Relaxed structures from a DFT study of NH3 adsorbed on Si(100)-(2×1), with one OH and one H on each dimer, and every OH on the same side of the row

They can include metastable forms and reference structures, such as a clean host or a free molecule. Learned potentials proposed many of the starting structures, and made any amorphous part.

A slab (H27NO4Si56), relaxed in r2SCAN+rVV10 with the first 32 atoms held:
88
Lattice="10.8715 0 0 0 10.8715 0 0 0 28" pbc="T T F"
H 0.806 0.806 5.006
H 6.239 0.804 5
H 1.912 1.912 5.006
H 7.35 1.914 5
H 3.524 3.524 5.006
H 8.957 3.522 5
H 4.63 4.63 5.006
H 10.068 4.632 5
H 0.804 6.239 5
H 6.242 6.242 5.006
H 7.348 7.348 5.006
H 1.914 7.35 5
H 3.522 8.957 5
H 8.959 8.959 5.006
H 4.632 10.068 5
H 10.066 10.066 5.006
Si 0 0 5.928
Si 5.436 0 5.928
Si 2.718 2.718 5.928
Si 8.154 2.718 5.928
Si 0 5.436 5.928
Si 5.436 5.436 5.928
Si 2.718 8.154 5.928
Si 8.154 8.154 5.928
Si 4.077 1.359 7.287
Si 9.513 1.359 7.287
Si 1.359 4.077 7.287
Si 6.795 4.077 7.287
Si 4.077 6.795 7.287
Si 9.513 6.795 7.287
Si 1.359 9.513 7.287
Si 6.795 9.513 7.287
Si 8.132 0.024 8.643
Si 5.461 2.703 8.644
Si 10.848 2.739 8.643
Si 8.169 5.411 8.644
Si 2.697 5.46 8.644
Si 0.028 8.136 8.643
Si 5.412 8.175 8.644
Si 2.736 10.843 8.643
Si 1.351 1.35 9.919
Si 4.085 4.088 9.925
Si 6.781 6.784 9.926
Si 9.522 9.521 9.921
Si 6.8 1.366 10.078
Si 9.507 4.074 10.078
Si 1.366 6.801 10.081
Si 4.07 9.504 10.08
Si 2.743 2.69 11.211
Si 8.181 8.125 11.211
Si 10.868 0.005 11.266
Si 5.422 5.446 11.279
Si 5.436 -0.001 11.456
Si 8.158 2.716 11.492
Si 0.004 5.432 11.458
Si 2.727 8.145 11.501
Si 4.017 1.417 12.723
Si 1.44 3.984 12.654
Si 6.723 4.143 12.737
Si 9.455 6.852 12.724
Si 6.877 9.425 12.651
Si 1.294 9.582 12.736
Si 9.577 1.295 12.775
Si 4.125 6.716 12.804
Si 2.219 0.508 13.939
Si 0.526 2.243 13.948
Si 4.927 3.215 13.939
Si 7.654 5.941 13.937
Si 5.967 7.677 13.934
Si 10.369 8.652 13.938
Si 8.626 10.332 13.928
Si 3.161 4.878 13.978
H 2.593 0.146 15.341
H 5.297 2.832 15.338
H 8.018 5.591 15.346
H 10.718 8.288 15.345
O 0.136 2.752 15.481
O 2.543 5.101 15.485
O 5.622 8.211 15.487
O 7.993 10.613 15.454
H 0.707 3.462 15.805
H 6.173 8.953 15.768
H 8.528 0.279 16.045
H 3.191 5.466 16.17
H 4.801 6.9 16.779
N 4.341 6.105 17.221
H 5.062 5.441 17.477
H 3.917 6.433 18.081

A slab (H27NO4Si56), relaxed in r2SCAN+rVV10 with the first 32 atoms held:
88
Lattice="10.8715 0 0 0 10.8715 0 0 0 28" pbc="T T F"
H 0.806 0.806 5.006
H 6.239 0.804 5
H 1.912 1.912 5.006
H 7.35 1.914 5
H 3.524 3.524 5.006
H 8.957 3.522 5
H 4.63 4.63 5.006
H 10.068 4.632 5
H 0.804 6.239 5
H 6.242 6.242 5.006
H 7.348 7.348 5.006
H 1.914 7.35 5
H 3.522 8.957 5
H 8.959 8.959 5.006
H 4.632 10.068 5
H 10.066 10.066 5.006
Si 0 0 5.928
Si 5.436 0 5.928
Si 2.718 2.718 5.928
Si 8.154 2.718 5.928
Si 0 5.436 5.928
Si 5.436 5.436 5.928
Si 2.718 8.154 5.928
Si 8.154 8.154 5.928
Si 4.077 1.359 7.287
Si 9.513 1.359 7.287
Si 1.359 4.077 7.287
Si 6.795 4.077 7.287
Si 4.077 6.795 7.287
Si 9.513 6.795 7.287
Si 1.359 9.513 7.287
Si 6.795 9.513 7.287
Si 8.13 0.022 8.643
Si 5.451 2.693 8.644
Si 10.85 2.742 8.645
Si 8.182 5.418 8.643
Si 2.694 5.457 8.644
Si 0.018 8.126 8.643
Si 5.414 8.178 8.643
Si 2.743 10.857 8.644
Si 1.367 1.37 9.925
Si 4.064 4.067 9.925
Si 6.804 6.804 9.92
Si 9.505 9.504 9.92
Si 6.79 1.356 10.078
Si 9.52 4.084 10.081
Si 1.353 6.787 10.08
Si 4.082 9.52 10.077
Si 5.464 5.408 11.211
Si 0.024 10.846 11.214
Si 2.705 2.729 11.278
Si 8.15 8.158 11.266
Si 8.158 2.714 11.459
Si 0.009 5.428 11.5
Si 2.719 8.153 11.455
Si 5.441 10.87 11.491
Si 9.594 1.268 12.659
Si 4.007 1.426 12.736
Si 6.738 4.136 12.724
Si 4.16 6.708 12.652
Si 9.447 6.865 12.735
Si 1.299 9.57 12.723
Si 1.407 3.999 12.802
Si 6.859 9.448 12.774
Si 2.211 0.497 13.935
Si 4.936 3.225 13.935
Si 3.248 4.961 13.933
Si 7.652 5.934 13.938
Si 5.909 7.614 13.929
Si 10.373 8.662 13.94
Si 8.679 10.396 13.949
Si 0.448 2.161 13.979
H 2.58 0.115 15.335
H 5.298 2.875 15.345
H 8.001 5.57 15.345
H 10.746 8.3 15.342
O 8.284 0.033 15.482
O 10.725 2.385 15.496
O 2.903 5.494 15.486
O 5.278 7.894 15.456
H 8.856 0.739 15.811
H 3.455 6.235 15.766
H 5.82 8.418 16.053
H 0.548 2.684 16.166
H 2.217 4.066 16.758
H 2.603 2.522 17.136
N 1.845 3.194 17.132
H 1.583 3.356 18.097

A slab (H27NO4Si56), relaxed in r2SCAN+rVV10 with the first 32 atoms held:
88
Lattice="10.8715 0 0 0 10.8715 0 0 0 28" pbc="T T F"
H 0.806 0.806 5.006
H 6.239 0.804 5
H 1.912 1.912 5.006
H 7.35 1.914 5
H 3.524 3.524 5.006
H 8.957 3.522 5
H 4.63 4.63 5.006
H 10.068 4.632 5
H 0.804 6.239 5
H 6.242 6.242 5.006
H 7.348 7.348 5.006
H 1.914 7.35 5
H 3.522 8.957 5
H 8.959 8.959 5.006
H 4.632 10.068 5
H 10.066 10.066 5.006
Si 0 0 5.928
Si 5.436 0 5.928
Si 2.718 2.718 5.928
Si 8.154 2.718 5.928
Si 0 5.436 5.928
Si 5.436 5.436 5.928
Si 2.718 8.154 5.928
Si 8.154 8.154 5.928
Si 4.077 1.359 7.287
Si 9.513 1.359 7.287
Si 1.359 4.077 7.287
Si 6.795 4.077 7.287
Si 4.077 6.795 7.287
Si 9.513 6.795 7.287
Si 1.359 9.513 7.287
Si 6.795 9.513 7.287
Si 8.133 0.024 8.645
Si 5.465 2.699 8.643
Si 10.848 2.739 8.644
Si 8.171 5.408 8.643
Si 2.696 5.461 8.643
Si 0.025 8.14 8.644
Si 5.412 8.176 8.644
Si 2.734 10.846 8.643
Si 1.346 1.348 9.924
Si 4.087 4.084 9.917
Si 6.789 6.787 9.92
Si 9.52 9.523 9.927
Si 6.801 1.364 10.082
Si 9.506 4.071 10.08
Si 1.363 6.804 10.078
Si 4.071 9.511 10.079
Si 2.746 2.69 11.208
Si 8.177 8.128 11.216
Si 10.861 0.009 11.278
Si 5.43 5.441 11.262
Si 8.164 2.708 11.499
Si 0 5.438 11.456
Si 2.717 8.157 11.493
Si 5.443 10.864 11.462
Si 1.442 3.99 12.646
Si 4.015 1.412 12.72
Si 6.729 4.146 12.732
Si 9.456 6.859 12.726
Si 6.885 9.426 12.665
Si 1.282 9.581 12.746
Si 9.568 1.283 12.8
Si 4.141 6.734 12.767
Si 2.219 0.507 13.945
Si 0.534 2.246 13.937
Si 4.922 3.221 13.925
Si 3.185 4.905 13.922
Si 7.653 5.948 13.935
Si 5.957 7.681 13.945
Si 10.358 8.653 13.956
Si 8.608 10.332 13.995
H 2.595 0.158 15.349
H 5.262 2.861 15.339
H 8.021 5.579 15.339
H 10.736 8.259 15.347
O 2.558 5.184 15.449
O 0.169 2.805 15.473
O 5.542 8.161 15.481
O 8.042 10.614 15.505
H 8.083 0.704 15.837
H 7.589 2.9 15.774
H 0.754 3.511 15.776
H 6.103 8.859 15.841
H 3.071 5.754 16.03
H 9.153 2.602 16.17
N 8.194 2.281 16.302
H 7.957 2.4 17.279
